Relaxed point defects in ZnZrN2 (P3m1)

Each is one defect in a periodic cell, named by the atoms that it adds and removes. Nearby atoms may have rearranged, and its site needn't be the most stable one. Unless it was free, the lattice is the bulk crystal's, which may come from another functional.

One N vacancy (N35Zn18Zr18, charge +3), loosely relaxed in r2SCAN+rVV10:
71
Lattice="9.8153 0 0 4.9076 8.5003 0 0 0 10.522" pbc="T T T"
Zn 13.058 5.686 -0.001
Zn 11.462 8.458 0
N 4.891 0.958 1.013
N 8.218 0.956 1.019
N 3.274 3.756 1.02
N 6.553 3.784 1.009
N 9.834 3.752 1.025
N 4.939 6.636 1.021
N 8.168 6.637 1.025
N 11.464 6.617 1.039
Zr 6.534 1.87 2.316
Zr 4.891 4.719 2.313
Zr 8.181 4.716 2.303
Zr 11.438 4.716 2.44
Zr 9.809 7.543 2.437
Zr 13.072 7.541 2.439
Zr 3.375 1.942 2.464
Zr 9.694 1.943 2.461
Zr 6.531 7.416 2.457
N 0.038 0.02 3.307
N 3.232 0.019 3.303
N 6.545 0.025 3.343
N 1.638 2.785 3.305
N 3.295 5.65 3.344
N 9.796 5.655 3.342
N 4.922 2.839 3.362
N 8.16 2.846 3.365
N 6.549 5.642 3.364
Zn 0.024 0.011 5.266
Zn 3.26 0.011 5.265
Zn 6.551 0.031 5.276
Zn 1.642 2.811 5.266
Zn 4.923 2.841 5.312
Zn 8.175 2.84 5.314
Zn 3.306 5.654 5.276
Zn 6.549 5.657 5.312
Zn 9.797 5.656 5.274
N 11.462 6.62 6.241
N 4.913 0.95 6.253
N 1.646 0.951 6.27
N 8.193 0.952 6.255
N 3.279 3.781 6.254
N 6.551 3.786 6.265
N 9.828 3.784 6.252
N 4.918 6.623 6.253
N 8.188 6.623 6.253
Zr 3.265 1.88 7.622
Zr 6.534 1.873 7.634
Zr 9.802 1.878 7.624
Zr 4.895 4.713 7.637
Zr 8.17 4.71 7.634
Zr 11.439 4.719 7.567
Zr 6.532 7.541 7.621
Zr 9.813 7.541 7.57
Zr 13.067 7.537 7.572
N 4.905 2.832 8.598
N 8.185 2.831 8.6
N 11.454 2.84 8.599
N 6.546 5.671 8.598
N 9.826 5.672 8.603
N 13.081 5.672 8.604
N 8.185 8.496 8.601
N 11.453 8.493 8.605
N 14.719 8.497 8.601
Zn 11.461 3.258 10.422
Zn 8.558 8.292 10.421
Zn 14.362 8.286 10.425
Zn 4.911 2.83 10.504
Zn 8.184 2.829 10.506
Zn 6.546 5.669 10.504
Zn 9.868 5.692 10.518

One N vacancy (N35Zn18Zr18, charge -3), loosely relaxed in r2SCAN+rVV10:
71
Lattice="9.8153 0 0 4.9076 8.5003 0 0 0 10.522" pbc="T T T"
Zn 3.258 0.003 0.023
Zn 6.548 0.013 0.02
Zn 1.635 2.831 0.008
Zn 8.193 2.837 0.019
Zn 4.912 2.858 0.05
Zn 3.28 5.681 0.013
Zn 6.538 5.7 0.021
Zn 9.813 0.012 0.055
N 1.66 0.966 0.981
N 4.905 0.96 0.998
N 8.152 0.969 0.986
N 3.267 3.799 0.993
N 6.56 3.804 1.001
N 9.822 3.766 0.98
N 4.901 6.593 0.973
N 8.185 6.619 0.989
N 11.434 6.618 0.986
Zr 11.434 4.72 2.316
Zr 9.782 7.542 2.318
Zr 3.251 1.866 2.387
Zr 6.532 1.86 2.368
Zr 9.82 1.861 2.382
Zr 4.877 4.74 2.391
Zr 8.133 4.72 2.366
Zr 13.084 7.549 2.354
Zr 6.452 7.596 2.405
N 8.18 2.829 3.343
N 9.809 5.678 3.332
N 3.284 0.034 3.382
N 6.542 0.024 3.37
N 4.913 2.843 3.355
N 1.652 2.851 3.359
N 3.257 5.639 3.369
N 6.546 5.659 3.361
Zn 14.71 8.49 4.927
Zn 3.277 0.021 5.286
Zn 6.57 0.011 5.276
Zn 1.648 2.811 5.269
Zn 4.924 2.842 5.273
Zn 8.199 2.819 5.266
Zn 3.308 5.669 5.275
Zn 6.53 5.679 5.275
Zn 9.825 5.671 5.252
N 1.668 0.951 6.294
N 4.925 0.957 6.29
N 8.179 0.952 6.279
N 3.292 3.774 6.279
N 6.553 3.782 6.27
N 9.83 3.786 6.256
N 4.914 6.612 6.278
N 8.196 6.609 6.256
N 11.459 6.611 6.257
Zr 9.809 1.84 7.587
Zr 4.904 4.7 7.645
Zr 8.161 4.695 7.615
Zr 11.448 4.696 7.606
Zr 6.522 7.542 7.586
Zr 9.806 7.534 7.614
Zr 13.096 7.532 7.592
Zr 3.264 1.86 7.654
Zr 6.543 1.855 7.652
N 0.005 0.007 8.62
N 4.915 2.836 8.639
N 8.193 2.835 8.604
N 11.454 2.845 8.601
N 3.27 5.665 8.607
N 6.556 5.668 8.606
N 9.822 5.664 8.593
N 8.186 8.492 8.619
N 11.456 8.49 8.616
Zn 9.808 5.66 10.517

One N vacancy (N35Zn18Zr18, charge +1), relaxed in r2SCAN+rVV10:
71
Lattice="9.8153 0 0 4.9076 8.5003 0 0 0 10.522" pbc="T T T"
Zn 0.041 0.021 0.018
Zn 3.247 0.036 0.014
Zn 1.653 2.802 0.016
Zn 9.834 5.682 0
Zn 13.084 5.672 -0.001
Zn 11.46 8.49 0
N 4.894 0.947 0.996
N 8.208 0.949 0.998
N 3.273 3.764 1.003
N 6.555 3.784 1.001
N 9.822 3.76 1.024
N 4.929 6.629 1.001
N 8.167 6.628 1.025
N 11.461 6.616 1.005
Zr 6.541 1.882 2.33
Zr 4.903 4.723 2.33
Zr 8.186 4.724 2.316
Zr 3.345 1.926 2.429
Zr 9.742 1.931 2.427
Zr 11.446 4.714 2.368
Zr 6.541 7.465 2.43
Zr 13.082 7.549 2.365
Zr 9.811 7.552 2.368
N 0.023 0.014 3.316
N 3.253 0.014 3.313
N 6.55 0.012 3.331
N 1.641 2.808 3.316
N 3.284 5.662 3.331
N 9.811 5.663 3.329
N 4.923 2.839 3.351
N 8.161 2.832 3.353
N 6.538 5.646 3.353
Zn 0.009 0.002 5.264
Zn 3.271 0.002 5.263
Zn 1.641 2.826 5.266
Zn 4.917 2.834 5.29
Zn 8.181 2.834 5.291
Zn 3.278 5.665 5.267
Zn 6.548 5.664 5.29
Zn 9.819 5.666 5.267
Zn 11.459 8.499 5.266
N 4.915 0.948 6.256
N 8.192 0.948 6.26
N 1.646 0.95 6.261
N 3.277 3.782 6.257
N 6.553 3.782 6.257
N 9.829 3.784 6.255
N 4.915 6.619 6.257
N 8.189 6.62 6.255
N 11.46 6.616 6.263
Zr 3.257 1.874 7.623
Zr 6.53 1.871 7.623
Zr 9.804 1.873 7.626
Zr 4.893 4.71 7.622
Zr 8.167 4.709 7.623
Zr 11.437 4.709 7.616
Zr 6.528 7.546 7.625
Zr 9.801 7.544 7.617
Zr 13.075 7.541 7.619
N 0.003 0 8.609
N 1.638 2.83 8.612
N 4.908 2.832 8.595
N 8.179 2.833 8.595
N 3.274 5.664 8.6
N 6.545 5.665 8.594
N 9.814 5.665 8.603
N 8.176 8.499 8.609
N 11.451 8.498 8.599
Zn 4.909 2.83 10.514
Zn 8.191 2.82 10.514
Zn 6.543 5.67 10.512

One N vacancy (N35Zn18Zr18, charge -1), loosely relaxed in r2SCAN+rVV10:
71
Lattice="9.8153 0 0 4.9076 8.5003 0 0 0 10.522" pbc="T T T"
Zn 6.561 0.022 0.002
Zn 0.192 0.075 0.046
Zn 8.196 2.84 0.011
Zn 3.31 5.682 0.002
Zn 6.563 5.67 0.016
Zn 11.363 2.702 0.087
Zn 7.978 8.476 0.078
N 4.924 0.947 0.958
N 8.241 0.953 0.994
N 3.307 3.829 0.967
N 6.542 3.773 0.995
N 9.784 3.876 0.993
N 8.24 6.548 1.004
N 4.943 6.632 1.016
N 11.489 6.638 0.983
Zr 3.23 1.87 2.267
Zr 8.186 4.714 2.342
Zr 11.435 4.704 2.321
Zr 9.788 7.543 2.328
Zr 13.087 7.553 2.335
Zr 6.503 1.876 2.354
Zr 9.747 1.936 2.397
Zr 4.871 4.681 2.358
Zr 6.543 7.448 2.432
N 0.045 0.024 3.306
N 3.264 0.002 3.328
N 1.638 2.832 3.332
N 4.867 2.795 3.328
N 9.838 5.677 3.341
N 13.084 5.677 3.33
N 11.46 8.495 3.326
N 8.136 2.83 3.356
N 6.531 5.609 3.371
Zn 0.032 0.011 5.252
Zn 3.278 0.005 5.258
Zn 1.646 2.836 5.261
Zn 4.9 2.82 5.258
Zn 8.183 2.83 5.276
Zn 6.552 5.665 5.286
Zn 9.831 5.671 5.264
Zn 13.087 5.669 5.258
Zn 11.457 8.497 5.255
N 4.914 0.949 6.269
N 8.202 0.95 6.263
N 1.653 0.959 6.282
N 3.279 3.784 6.271
N 6.55 3.779 6.259
N 9.826 3.786 6.274
N 4.923 6.629 6.264
N 8.192 6.622 6.274
N 11.467 6.622 6.269
Zr 6.531 1.877 7.617
Zr 9.809 1.881 7.644
Zr 4.896 4.708 7.612
Zr 8.174 4.713 7.62
Zr 11.445 4.711 7.638
Zr 13.081 7.547 7.619
Zr 9.803 7.551 7.633
Zr 3.253 1.874 7.652
Zr 6.537 7.544 7.651
N 0.005 0.002 8.621
N 6.555 0.005 8.592
N 1.639 2.841 8.633
N 4.918 2.839 8.59
N 8.175 2.837 8.599
N 3.285 5.673 8.593
N 6.544 5.659 8.602
N 9.815 5.668 8.591
N 8.186 8.497 8.632
Zn 4.912 2.835 10.517
Zn 9.842 5.688 10.519

One N vacancy (N35Zn18Zr18, charge +2, atomic moments summing to 0.4 μB), loosely relaxed in r2SCAN+rVV10:
71
Lattice="9.8153 0 0 4.9076 8.5003 0 0 0 10.522" pbc="T T T"
Zn 9.859 5.684 0.001
Zn 13.071 5.682 0.002
Zn 11.461 8.472 0.003
N 4.899 0.951 1.005
N 8.207 0.954 1.007
N 3.273 3.766 1.009
N 6.552 3.784 1.007
N 9.827 3.763 1.022
N 4.931 6.63 1.01
N 8.173 6.628 1.023
N 11.464 6.617 1.03
Zr 6.538 1.879 2.328
Zr 4.898 4.719 2.326
Zr 8.18 4.719 2.314
Zr 3.348 1.928 2.434
Zr 9.727 1.93 2.436
Zr 11.443 4.718 2.416
Zr 6.536 7.451 2.434
Zr 9.811 7.546 2.414
Zr 13.075 7.544 2.414
N 0.03 0.016 3.315
N 3.244 0.017 3.312
N 6.547 0.019 3.342
N 1.64 2.798 3.313
N 4.917 2.836 3.349
N 3.291 5.656 3.343
N 9.802 5.658 3.341
N 8.165 2.837 3.351
N 6.542 5.65 3.352
Zn 0.015 0.006 5.266
Zn 3.266 0.007 5.264
Zn 6.551 0.016 5.275
Zn 1.642 2.819 5.266
Zn 4.919 2.837 5.293
Zn 8.178 2.837 5.295
Zn 3.293 5.659 5.275
Zn 6.549 5.66 5.295
Zn 9.808 5.66 5.274
N 4.915 0.95 6.256
N 1.646 0.951 6.265
N 8.192 0.951 6.258
N 3.279 3.781 6.256
N 6.552 3.783 6.259
N 9.828 3.784 6.254
N 4.917 6.621 6.256
N 8.189 6.621 6.254
N 11.461 6.618 6.256
Zr 3.261 1.878 7.621
Zr 6.531 1.872 7.629
Zr 9.802 1.876 7.622
Zr 4.893 4.712 7.63
Zr 8.169 4.711 7.629
Zr 11.438 4.714 7.592
Zr 6.531 7.542 7.62
Zr 9.808 7.541 7.594
Zr 13.069 7.539 7.597
N 1.637 2.835 8.602
N 4.905 2.831 8.597
N 8.183 2.832 8.597
N 6.545 5.668 8.597
N 9.822 5.669 8.604
N 13.084 5.668 8.603
N 4.908 8.498 8.602
N 8.181 8.497 8.602
N 11.452 8.494 8.603
Zn 4.91 2.832 10.509
Zn 8.184 2.828 10.51
Zn 11.462 3.093 10.473
Zn 6.545 5.668 10.509
Zn 8.416 8.374 10.472
Zn 14.51 8.376 10.477

One N vacancy (N35Zn18Zr18, charge -2, atomic moments summing to 0.6 μB), loosely relaxed in r2SCAN+rVV10:
71
Lattice="9.8153 0 0 4.9076 8.5003 0 0 0 10.522" pbc="T T T"
Zn 6.602 0.027 0.004
Zn 4.901 2.828 0.013
Zn 8.186 2.844 0.027
Zn 3.32 5.708 0.004
Zn 6.559 5.667 0.03
Zn 3.109 0.004 0.055
Zn 0.269 0.126 0.058
Zn 1.562 2.693 0.06
N 4.976 0.932 0.955
N 8.251 0.96 0.994
N 6.531 3.772 1.007
N 3.303 3.861 0.962
N 9.758 3.879 0.99
N 8.229 6.533 0.997
N 11.487 6.639 0.967
N 4.95 6.654 0.999
Zr 3.132 1.813 2.189
Zr 11.432 4.689 2.305
Zr 9.782 7.548 2.302
Zr 13.085 7.548 2.338
Zr 6.479 1.874 2.381
Zr 9.767 1.913 2.394
Zr 4.862 4.665 2.378
Zr 8.18 4.71 2.376
Zr 6.54 7.487 2.416
N 4.854 2.796 3.325
N 11.436 2.874 3.342
N 9.83 5.678 3.334
N 13.077 5.677 3.333
N 8.198 8.466 3.335
N 11.457 8.488 3.332
N 14.71 8.493 3.341
N 8.129 2.83 3.375
N 6.517 5.619 3.378
Zn 4.899 2.822 5.244
Zn 0.021 0.006 5.262
Zn 3.286 0.005 5.251
Zn 1.655 2.84 5.255
Zn 8.184 2.83 5.283
Zn 3.274 5.67 5.253
Zn 6.553 5.663 5.286
Zn 9.826 5.668 5.252
Zn 11.461 8.494 5.252
N 8.2 0.948 6.278
N 1.652 0.957 6.28
N 4.92 0.951 6.273
N 3.284 3.787 6.279
N 6.552 3.78 6.278
N 9.825 3.786 6.277
N 4.924 6.626 6.277
N 8.193 6.615 6.276
N 11.469 6.62 6.263
Zr 3.256 1.87 7.65
Zr 6.53 1.878 7.62
Zr 9.811 1.888 7.644
Zr 4.898 4.706 7.619
Zr 8.177 4.711 7.626
Zr 11.443 4.716 7.63
Zr 6.542 7.541 7.648
Zr 9.811 7.547 7.625
Zr 13.083 7.546 7.629
N 0.012 0.005 8.623
N 6.558 0.004 8.59
N 4.919 2.836 8.598
N 8.176 2.835 8.606
N 11.454 2.849 8.611
N 3.285 5.67 8.591
N 6.549 5.659 8.607
N 9.819 5.67 8.588
N 8.198 8.487 8.608
Zn 9.83 5.68 10.52

One Zn vacancy (N36Zn17Zr18, charge -2), loosely relaxed in r2SCAN+rVV10:
71
Lattice="9.8153 0 0 4.9076 8.5003 0 0 0 10.522" pbc="T T T"
Zn 3.249 0.046 0.011
Zn 6.573 0.043 0.007
Zn 1.665 2.79 0.008
Zn 4.91 2.834 0.048
Zn 8.169 2.792 0.012
Zn 3.324 5.666 0.011
Zn 6.505 5.667 0.007
Zn 9.821 5.668 0.006
N 4.917 0.95 1.011
N 3.276 3.785 1.013
N 6.552 3.788 1.017
N 9.824 3.782 0.969
N 8.185 6.619 0.973
N 11.463 6.621 0.966
N 1.726 1.001 1.067
N 8.101 0.998 1.071
N 4.918 6.52 1.07
Zr 9.805 1.835 2.231
Zr 6.491 7.579 2.227
Zr 13.118 7.565 2.23
Zr 3.25 1.872 2.427
Zr 6.553 1.874 2.416
Zr 4.896 4.736 2.415
Zr 8.162 4.706 2.363
Zr 11.449 4.709 2.357
Zr 9.807 7.561 2.357
N 9.815 0.004 3.305
N 8.207 2.843 3.343
N 11.428 2.848 3.339
N 6.566 5.688 3.335
N 9.817 5.671 3.327
N 13.064 5.686 3.342
N 8.18 8.473 3.34
N 11.461 8.475 3.338
N 4.909 2.836 3.386
Zn 0.001 0 5.239
Zn 4.913 2.832 5.297
Zn 8.205 2.827 5.266
Zn 11.437 2.829 5.261
Zn 6.552 5.687 5.258
Zn 9.818 5.667 5.256
Zn 13.085 5.684 5.263
Zn 8.172 8.484 5.261
Zn 11.47 8.485 5.26
N 4.916 0.945 6.269
N 1.651 0.955 6.26
N 8.179 0.955 6.263
N 3.275 3.784 6.269
N 6.557 3.789 6.268
N 9.826 3.789 6.262
N 4.917 6.609 6.259
N 8.189 6.617 6.26
N 11.455 6.617 6.265
Zr 3.26 1.876 7.621
Zr 6.523 1.878 7.621
Zr 4.889 4.704 7.619
Zr 8.165 4.71 7.611
Zr 11.433 4.713 7.61
Zr 9.797 7.538 7.608
Zr 9.801 1.836 7.663
Zr 6.493 7.564 7.661
Zr 13.109 7.561 7.661
N 3.282 0.006 8.6
N 6.532 0.007 8.597
N 1.648 2.839 8.597
N 4.906 2.832 8.618
N 8.165 2.838 8.601
N 3.273 5.652 8.601
N 6.54 5.651 8.596
N 9.814 5.665 8.594
N 4.906 8.497 8.557

One Zr vacancy (N36Zn18Zr17, charge -4), loosely relaxed in r2SCAN+rVV10:
71
Lattice="9.8153 0 0 4.9076 8.5003 0 0 0 10.522" pbc="T T T"
Zn 9.817 0.165 0.103
Zn 8.326 2.75 0.104
Zn 11.308 2.749 0.104
Zn 4.912 2.812 0.059
Zn 6.567 5.678 0.059
Zn 13.076 5.679 0.059
N 1.746 0.886 0.907
N 8.082 0.889 0.908
N 9.819 3.904 0.908
N 8.207 6.628 0.947
N 4.913 0.93 0.953
N 3.273 3.779 0.981
N 6.56 3.78 0.974
N 4.918 6.629 0.973
N 11.441 6.625 0.952
Zr 9.806 7.549 2.275
Zr 3.168 1.892 2.355
Zr 6.633 1.896 2.351
Zr 8.202 4.626 2.354
Zr 11.407 4.63 2.353
Zr 4.896 4.711 2.405
Zr 6.473 7.622 2.353
Zr 13.137 7.625 2.353
N 4.908 2.822 3.314
N 6.548 5.671 3.316
N 9.814 5.677 3.33
N 13.08 5.674 3.313
N 8.188 8.494 3.331
N 11.445 8.498 3.33
N 1.8 2.929 3.408
N 8.015 2.924 3.408
N 4.904 8.314 3.406
Zn 3.268 0.001 5.238
Zn 6.555 0.001 5.237
Zn 4.911 2.838 5.226
Zn 3.286 5.66 5.226
Zn 6.543 5.663 5.228
Zn 9.819 5.658 5.237
Zn 9.821 0.051 5.255
Zn 8.23 2.809 5.257
Zn 11.413 2.809 5.258
N 1.64 0.953 6.285
N 4.917 0.963 6.255
N 8.193 0.953 6.288
N 3.29 3.789 6.306
N 6.542 3.79 6.306
N 9.824 3.782 6.286
N 4.917 6.607 6.305
N 8.179 6.611 6.255
N 11.472 6.612 6.254
Zr 3.254 1.883 7.632
Zr 6.531 1.883 7.628
Zr 8.159 4.701 7.634
Zr 11.441 4.703 7.633
Zr 6.518 7.541 7.631
Zr 9.8 7.544 7.585
Zr 13.078 7.539 7.628
Zr 9.8 1.875 7.663
Zr 4.894 4.709 7.65
N 1.636 2.833 8.624
N 4.907 2.822 8.615
N 8.179 2.832 8.624
N 6.553 5.672 8.616
N 9.815 5.68 8.558
N 13.079 5.669 8.616
N 4.907 8.499 8.622
N 8.191 8.492 8.558
N 11.439 8.492 8.557
Zn 9.819 5.694 10.512
Zn 8.204 8.488 10.511
Zn 11.437 8.49 10.512

One Zr vacancy (N36Zn18Zr17, charge -3, atomic moments summing to 0.8 μB), loosely relaxed in r2SCAN+rVV10:
71
Lattice="9.8153 0 0 4.9076 8.5003 0 0 0 10.522" pbc="T T T"
Zn 4.91 2.821 0.049
Zn 6.565 5.675 0.042
Zn 13.08 5.673 0.047
Zn 9.818 0.141 0.093
Zn 8.309 2.76 0.089
Zn 11.312 2.752 0.094
N 1.75 0.89 0.897
N 4.921 0.93 0.943
N 8.081 0.888 0.898
N 9.824 3.905 0.897
N 11.448 6.635 0.947
N 3.272 3.782 0.988
N 6.568 3.78 0.982
N 4.919 6.629 0.978
N 8.21 6.632 0.951
Zr 9.792 7.545 2.316
Zr 3.16 1.901 2.367
Zr 6.626 1.906 2.384
Zr 8.214 4.63 2.357
Zr 11.403 4.617 2.367
Zr 4.897 4.707 2.4
Zr 6.476 7.624 2.359
Zr 13.146 7.613 2.387
N 3.279 0 3.335
N 4.905 2.819 3.315
N 6.553 5.673 3.308
N 9.82 5.68 3.337
N 13.075 5.669 3.312
N 11.442 8.493 3.335
N 1.794 2.925 3.414
N 8.029 2.92 3.405
N 4.907 8.334 3.404
Zn 3.268 0.004 5.248
Zn 6.555 0.002 5.247
Zn 4.908 2.837 5.235
Zn 3.283 5.657 5.232
Zn 6.545 5.665 5.228
Zn 9.821 0.056 5.261
Zn 8.232 2.808 5.261
Zn 11.409 2.806 5.268
Zn 9.822 5.66 5.251
N 1.642 0.953 6.283
N 4.916 0.96 6.253
N 8.19 0.953 6.287
N 3.286 3.789 6.298
N 6.543 3.789 6.293
N 9.823 3.782 6.284
N 4.917 6.607 6.293
N 8.177 6.612 6.252
N 11.473 6.613 6.254
Zr 3.258 1.885 7.631
Zr 6.527 1.889 7.622
Zr 4.895 4.709 7.64
Zr 8.159 4.703 7.625
Zr 11.443 4.704 7.63
Zr 6.515 7.541 7.624
Zr 9.802 7.543 7.577
Zr 13.084 7.537 7.622
Zr 9.804 1.876 7.661
N 9.814 -0.001 8.625
N 1.638 2.834 8.624
N 4.907 2.826 8.617
N 8.178 2.831 8.622
N 6.551 5.67 8.611
N 9.813 5.68 8.56
N 13.081 5.668 8.614
N 8.19 8.49 8.557
N 11.443 8.494 8.561
Zn 9.815 5.694 10.503
Zn 8.205 8.481 10.502
Zn 11.412 8.475 10.505

One interstitial N atom (N37Zn18Zr18, charge +1, atomic moments summing to 1.5 μB), loosely relaxed in r2SCAN+rVV10:
73
Lattice="9.8153 0 0 4.9076 8.5003 0 0 0 10.522" pbc="T T T"
Zn 4.902 2.814 0.022
Zn 8.173 2.849 0.023
Zn 3.283 5.668 0.017
Zn 6.567 5.701 0.025
Zn 9.848 5.701 0.021
Zn 11.445 8.482 0.023
N 1.052 1.295 0.429
N 2.028 0.742 1.036
N 8.136 0.942 1.028
N 3.285 3.757 1.029
N 6.557 3.792 1.02
N 9.815 3.848 1.046
N 4.945 6.639 1.025
N 11.49 6.613 1.042
N 4.953 0.941 1.051
N 8.228 6.595 1.062
Zr 4.927 4.699 2.344
Zr 6.569 1.856 2.356
Zr 9.774 1.9 2.408
Zr 8.212 4.709 2.358
Zr 11.473 4.706 2.415
Zr 9.847 7.529 2.439
Zr 13.097 7.53 2.412
Zr 3.361 1.887 2.504
Zr 6.577 7.464 2.481
N 0.049 0.011 3.332
N 1.651 2.796 3.337
N 6.58 0.002 3.379
N 4.966 2.846 3.382
N 8.211 2.821 3.352
N 6.558 5.625 3.383
N 9.844 5.648 3.377
N 3.308 5.654 3.356
N 8.218 8.482 3.401
Zn 6.56 0.004 5.301
Zn 1.658 2.814 5.278
Zn 4.965 2.83 5.318
Zn 8.198 2.829 5.289
Zn 3.33 5.646 5.278
Zn 6.577 5.637 5.32
Zn 9.823 5.659 5.299
Zn 4.942 8.496 5.274
Zn 8.212 8.483 5.33
N 1.668 0.941 6.282
N 4.942 0.946 6.289
N 8.212 0.949 6.265
N 3.314 3.774 6.261
N 6.583 3.77 6.298
N 9.842 3.777 6.265
N 4.946 6.602 6.266
N 8.212 6.601 6.29
N 11.478 6.61 6.262
Zr 3.281 1.873 7.64
Zr 9.826 1.87 7.626
Zr 11.466 4.711 7.582
Zr 6.553 7.527 7.639
Zr 9.823 7.533 7.631
Zr 13.088 7.525 7.584
Zr 6.557 1.858 7.655
Zr 4.913 4.701 7.656
Zr 8.19 4.7 7.658
N 4.931 2.82 8.622
N 8.216 2.815 8.626
N 1.668 2.856 8.566
N 3.29 5.661 8.612
N 6.565 5.657 8.625
N 9.85 5.656 8.617
N 4.907 8.467 8.554
N 8.204 8.492 8.612
N 11.478 8.478 8.618
Zn 11.431 3.227 10.433
Zn 14.387 8.356 10.428
Zn 8.479 8.342 10.49

One interstitial N atom (N37Zn18Zr18, charge +3), loosely relaxed in r2SCAN+rVV10:
73
Lattice="9.8153 0 0 4.9076 8.5003 0 0 0 10.522" pbc="T T T"
Zn 4.916 2.828 0.012
Zn 8.18 2.843 0.016
Zn 6.559 5.668 0.014
Zn 9.851 5.713 0.027
Zn 13.086 5.678 0.021
Zn 11.439 8.456 0.024
N 1.065 1.286 0.19
N 1.915 0.819 0.826
N 3.29 3.763 1.038
N 6.569 3.782 1.036
N 9.834 3.796 1.049
N 4.947 6.626 1.043
N 4.929 0.947 1.052
N 8.193 0.941 1.052
N 8.205 6.615 1.057
N 11.484 6.615 1.07
Zr 6.554 1.861 2.346
Zr 4.903 4.71 2.333
Zr 8.196 4.708 2.359
Zr 3.395 1.92 2.496
Zr 9.714 1.925 2.484
Zr 11.465 4.707 2.462
Zr 6.559 7.427 2.484
Zr 9.835 7.531 2.476
Zr 13.088 7.533 2.465
N 0.057 0.014 3.336
N 1.651 2.775 3.324
N 3.268 0.006 3.357
N 6.567 0.015 3.386
N 4.95 2.841 3.389
N 8.18 2.836 3.391
N 3.311 5.647 3.376
N 6.555 5.637 3.387
N 9.821 5.644 3.386
Zn 6.569 0.035 5.312
Zn 1.669 2.795 5.278
Zn 4.974 2.836 5.331
Zn 8.194 2.833 5.333
Zn 3.351 5.636 5.297
Zn 6.581 5.634 5.331
Zn 9.821 5.653 5.311
Zn 4.967 8.497 5.285
Zn 8.205 8.49 5.302
N 1.678 0.939 6.295
N 4.946 0.944 6.29
N 8.224 0.943 6.278
N 3.312 3.769 6.271
N 6.586 3.774 6.302
N 9.855 3.768 6.275
N 4.952 6.607 6.275
N 8.217 6.607 6.286
N 11.489 6.609 6.269
Zr 3.306 1.865 7.63
Zr 9.828 1.863 7.627
Zr 11.475 4.716 7.567
Zr 6.57 7.523 7.64
Zr 9.842 7.523 7.612
Zr 13.093 7.523 7.57
Zr 6.568 1.862 7.674
Zr 4.926 4.699 7.668
Zr 8.201 4.699 7.67
N 1.677 2.842 8.601
N 4.936 2.817 8.625
N 8.23 2.813 8.63
N 3.293 5.663 8.621
N 6.577 5.659 8.626
N 9.863 5.654 8.629
N 4.924 8.467 8.603
N 8.218 8.486 8.621
N 11.488 8.474 8.628
Zn 11.454 3.44 10.387
Zn 14.211 8.206 10.395
Zn 8.611 8.262 10.444

One interstitial N atom (N37Zn18Zr18, charge -1), loosely relaxed in r2SCAN+rVV10:
73
Lattice="9.8153 0 0 4.9076 8.5003 0 0 0 10.522" pbc="T T T"
Zn 4.91 2.832 0.02
Zn 8.172 2.826 0.016
Zn 6.534 5.662 0.019
Zn 9.794 5.655 0.004
Zn 4.907 8.499 0.024
Zn 11.438 2.826 0.061
Zn 8.165 8.494 0.059
N 8.135 0.964 0.929
N 4.901 6.568 0.933
N 11.414 6.593 0.922
N 1.625 0.942 1.03
N 4.897 0.959 0.986
N 3.275 3.766 0.987
N 6.55 3.783 1.001
N 9.801 3.766 1.017
N 8.156 6.612 1.023
Zr 13.011 7.514 2.159
Zr 11.414 4.7 2.349
Zr 9.784 7.533 2.342
Zr 6.523 1.848 2.355
Zr 9.799 1.834 2.421
Zr 3.261 1.876 2.43
Zr 4.87 4.707 2.353
Zr 8.143 4.696 2.366
Zr 6.49 7.571 2.42
N 14.434 8.334 3.215
N 4.921 2.837 3.345
N 8.169 2.814 3.349
N 6.52 5.672 3.347
N 9.79 5.656 3.342
N 13.067 5.653 3.291
N 11.427 8.489 3.299
N 3.4 0.012 3.361
N 1.705 2.932 3.363
N 0.785 0.449 3.843
Zn 6.602 0.012 5.219
Zn 3.313 5.708 5.213
Zn 3.311 0.051 5.28
Zn 1.701 2.839 5.283
Zn 4.942 2.849 5.27
Zn 8.241 2.852 5.272
Zn 6.592 5.71 5.271
Zn 9.853 5.686 5.263
Zn 0.065 0.038 5.548
N 4.961 0.979 6.276
N 8.228 0.981 6.279
N 3.324 3.814 6.274
N 6.597 3.812 6.256
N 9.868 3.797 6.277
N 4.957 6.637 6.278
N 11.501 6.642 6.259
N 8.218 6.657 6.276
N 1.743 1.013 6.425
Zr 6.574 1.903 7.606
Zr 4.94 4.736 7.602
Zr 8.201 4.732 7.626
Zr 11.478 4.734 7.602
Zr 9.844 7.57 7.6
Zr 13.112 7.568 7.642
Zr 3.303 1.903 7.687
Zr 9.867 1.922 7.696
Zr 6.602 7.572 7.694
N 0.036 0.02 8.62
N 6.579 0.022 8.58
N 4.981 2.877 8.611
N 8.214 2.87 8.605
N 3.308 5.688 8.579
N 6.59 5.68 8.608
N 9.854 5.692 8.591
N 3.342 0.015 8.651
N 1.685 2.89 8.652
Zn 6.476 0.026 10.497
Zn 3.264 5.593 10.496
